Relaxed point defects in CdAlAsTe (R3m)

Each is one defect in a periodic cell, named by the atoms that it adds and removes. Nearby atoms may have rearranged, and its site needn't be the most stable one. Unless it was free, the lattice is the bulk crystal's, which may come from another functional.

One Te vacancy (Al16As16Cd16Te15), relaxed in r2SCAN+rVV10:
63
Lattice="8.4342 -4.8695 -7.2379 0 9.739 -7.2379 8.4342 4.8695 7.2379" pbc="T T T"
As 8.434 4.869 -11.876
Te 8.434 -0.068 -8.566
Te 6.303 3.639 -8.571
Te 10.565 3.639 -8.571
Te 4.158 7.338 -8.566
Te 8.434 7.33 -8.571
Te 12.71 7.338 -8.566
Cd 8.434 2.393 -7.283
Cd 6.289 6.108 -7.283
Cd 10.579 6.108 -7.283
As 8.434 2.416 -4.651
As 6.309 6.096 -4.651
As 10.559 6.096 -4.651
As 6.312 -1.198 -4.63
As 10.557 -1.198 -4.63
As 4.197 2.423 -4.639
As 12.671 2.423 -4.639
As 2.118 6.065 -4.63
As 14.75 6.065 -4.63
As 4.24 9.742 -4.63
As 12.628 9.742 -4.63
As 8.434 9.762 -4.639
Al 8.434 4.869 -4.399
Al 8.434 -2.423 -3.986
Al 2.118 8.516 -3.986
Al 14.75 8.516 -3.986
Al 6.295 1.231 -3.925
Al 10.574 1.231 -3.925
Al 4.213 4.836 -3.925
Al 12.655 4.836 -3.925
Al 6.353 8.542 -3.925
Al 10.516 8.542 -3.925
Te 2.124 1.227 -1.316
Te 14.744 1.227 -1.316
Te 6.394 1.445 -1.283
Te 10.474 1.445 -1.283
Te 4.448 4.815 -1.283
Te 12.42 4.815 -1.283
Te 6.488 8.348 -1.283
Te 10.38 8.348 -1.283
Te 8.434 12.155 -1.316
Cd 6.979 4.029 -0.142
Cd 9.89 4.029 -0.142
Cd 8.434 6.55 -0.142
Cd 8.434 0.025 -0.008
Cd 4.305 0.081 -0.004
Cd 12.564 0.081 -0.004
Cd 2.222 3.688 -0.004
Cd 14.646 3.688 -0.004
Cd 4.239 7.292 -0.008
Cd 12.629 7.292 -0.008
Cd 6.352 10.84 -0.004
Cd 10.517 10.84 -0.004
As 6.354 3.668 2.49
As 10.515 3.668 2.49
As 8.434 7.272 2.49
Al 4.26 2.46 3.24
Al 12.608 2.46 3.24
Al 8.434 9.689 3.24
Al 8.434 2.479 3.269
Al 6.364 6.065 3.269
Al 10.505 6.065 3.269
Cd 8.434 4.869 7.235
